Relaxed structures from a DFT study of Cu on Hf's site in HfZrO4 (Pc); polar orthorhombic phase, Hf and Zr in alternate (001) planes

They can include metastable forms, forms that only their symmetry keeps from distorting, and reference structures, such as a clean host or a free molecule. Many lattices were held, and may come from another functional. Learned potentials proposed many of the starting structures, and made any amorphous part.

A supercell with the defect (1 Cu, 23 Hf, 96 O and 24 Zr atoms, charge +1, net moment 2 μB), relaxed in HSE06:
144
Lattice="-5.2731 -10.1022 5.0861 -5.25 5.0511 -10.1482 5.2808 -5.0511 -10.1641" pbc="T T T"
Zr -0.144 -1.156 -17.81
O -1.41 -4.879 -16.485
O -1.376 0.192 -16.508
O -0.708 -2.195 -15.981
Hf -2.449 -6.231 -15.207
Hf 0.182 -3.859 -15.225
Hf -2.425 -1.172 -15.237
Cu -4.977 -8.841 -14.907
O -1.196 -4.881 -13.971
O -3.812 -0.195 -13.967
O -1.177 0.177 -13.985
O -3.838 -5.253 -13.943
O -1.922 -7.236 -13.422
O -4.554 -2.882 -13.422
O 0.717 -2.866 -13.431
O -1.911 -2.185 -13.437
O -4.559 -7.949 -13.256
Zr -2.732 -8.936 -12.692
Zr -0.144 -6.23 -12.685
Zr -2.78 -3.863 -12.676
Zr 2.493 -3.886 -12.712
Zr -0.146 -1.181 -12.696
Zr -2.781 1.174 -12.685
Zr -5.442 -6.187 -12.623
O -4.007 -10.303 -11.45
O 3.772 -4.983 -11.53
O -1.391 -9.922 -11.4
O -4.045 -5.219 -11.383
O 1.189 -5.194 -11.414
O -1.422 -4.873 -11.409
O -4.033 -0.193 -11.407
O -1.394 0.174 -11.418
O -3.337 -7.908 -10.885
O -0.718 -7.242 -10.877
O -3.34 -2.847 -10.87
O 2.027 -2.849 -10.866
O -5.985 -2.195 -10.862
O -0.688 -2.198 -10.882
O -5.979 -7.226 -10.808
O -3.304 2.146 -10.836
Hf -5.058 -8.927 -10.159
Hf 0.2 -8.896 -10.157
Hf 2.824 -6.193 -10.174
Hf -2.447 -11.285 -10.146
Hf -2.446 -6.227 -10.142
Hf -5.077 -3.859 -10.119
Hf 0.185 -3.871 -10.136
Hf -2.437 -1.173 -10.145
Hf -5.063 1.177 -10.146
O -3.812 -10.279 -8.89
O -1.181 -9.908 -8.89
O -3.814 -5.224 -8.871
O 1.456 -5.215 -8.893
O -6.453 -4.861 -8.861
O -1.175 -4.874 -8.892
O 4.095 -4.816 -8.943
O -3.823 -0.183 -8.879
O -6.454 0.194 -8.879
O -1.193 0.18 -8.889
O 0.722 -7.918 -8.354
O 3.344 -7.198 -8.356
O 0.728 -2.846 -8.364
O -1.912 -2.183 -8.351
O -4.548 2.201 -8.351
O -1.886 -12.282 -8.326
O -4.536 -7.93 -8.343
O -7.18 -7.234 -8.305
O -1.918 -7.237 -8.347
O -4.556 -2.863 -8.338
O -7.196 -2.158 -8.337
Zr -0.125 -11.252 -7.682
Zr -2.776 -8.919 -7.59
Zr 2.497 -8.891 -7.605
Zr -5.403 -6.231 -7.612
Zr -0.142 -6.233 -7.607
Zr -2.779 -3.864 -7.597
Zr 2.496 -3.85 -7.619
Zr -5.419 -1.174 -7.599
Zr -0.161 -1.183 -7.582
Zr -2.794 1.186 -7.606
Zr -8.036 -3.79 -7.519
O -9.199 -5.384 -6.42
O -4.046 -10.293 -6.307
O 1.2 -10.325 -6.322
O -1.401 -10.037 -6.32
O -4.031 -5.245 -6.321
O 1.233 -5.234 -6.338
O -6.656 -4.875 -6.308
O -1.405 -4.881 -6.334
O -4.063 -0.172 -6.328
O -1.422 0.18 -6.349
O -3.333 -7.936 -5.777
O 1.912 -7.922 -5.797
O -5.951 -7.251 -5.78
O -0.73 -7.282 -5.814
O 1.916 -2.855 -5.782
O -3.383 -2.846 -5.813
O -6.051 -2.235 -5.818
O -0.736 -2.21 -5.807
O -3.343 2.184 -5.773
O -0.698 -12.469 -5.682
O -8.696 -2.893 -5.697
Hf -5.087 -8.934 -5.056
Hf 0.182 -8.933 -5.062
Hf -7.655 -6.278 -5.059
Hf -2.447 -6.234 -5.069
Hf -5.083 -3.882 -5.067
Hf 0.188 -3.877 -5.065
Hf -2.471 -1.17 -5.094
Hf -2.514 -11.243 -4.994
O -9.121 -5.184 -3.924
O -1.213 0.175 -3.854
O -3.846 -10.265 -3.761
O -1.211 -9.907 -3.799
O -3.829 -5.237 -3.803
O -6.454 -4.886 -3.791
O -1.195 -4.891 -3.818
O -3.843 -0.194 -3.811
O -4.572 -7.923 -3.25
O -1.935 -7.231 -3.26
O -4.578 -2.877 -3.27
O 0.695 -2.893 -3.26
O -1.946 -2.212 -3.324
O -1.942 -12.231 -3.205
O -7.201 -7.212 -3.235
Zr -2.796 -8.886 -2.488
Zr -5.406 -6.233 -2.508
Zr -0.151 -6.236 -2.531
Zr -2.797 -3.876 -2.531
Zr -0.258 -1.215 -2.542
O -1.414 -4.868 -1.261
O -4.06 -10.283 -1.17
O -1.428 -9.917 -1.231
O -4.042 -5.222 -1.24
O -3.365 -7.888 -0.705
O -5.988 -7.244 -0.692
O -3.364 -2.829 -0.739
O -0.725 -2.214 -0.725
Hf -5.1 -8.904 0.04
Hf -2.449 -6.209 0.004
Hf -2.46 -11.286 0.059
O -3.838 -5.221 1.28
O -3.832 -10.298 1.406
O -4.55 -7.906 1.814
